Relaxed structures: AuSn2 with Ni on 4 of 8 Au sites and Pb on 8 of 16 Sn sites

The cell and atoms relaxed within their starting symmetry. The learned potential PET-MAD chose the sites of any additives.

The crystal (Au4Ni4Pb8Sn8), relaxed in r2SCAN:
{"group": "P2_1/c", "cell": {"a": 6.846, "b": 12.217, "c": 6.853, "beta": 93.4}, "sites": [["Au", "4e", 0.4031, 0.1372, 0.5098], ["Ni", "4e", 0.0941, 0.5993, 0.5169], ["Pb", "4e", 0.0089, 0.6985, 0.8555], ["Pb", "4e", 0.2386, 0.5527, 0.1787], ["Sn", "4e", 0.2538, 0.0802, 0.1412], ["Sn", "4e", 0.4421, 0.6677, 0.6118]]}
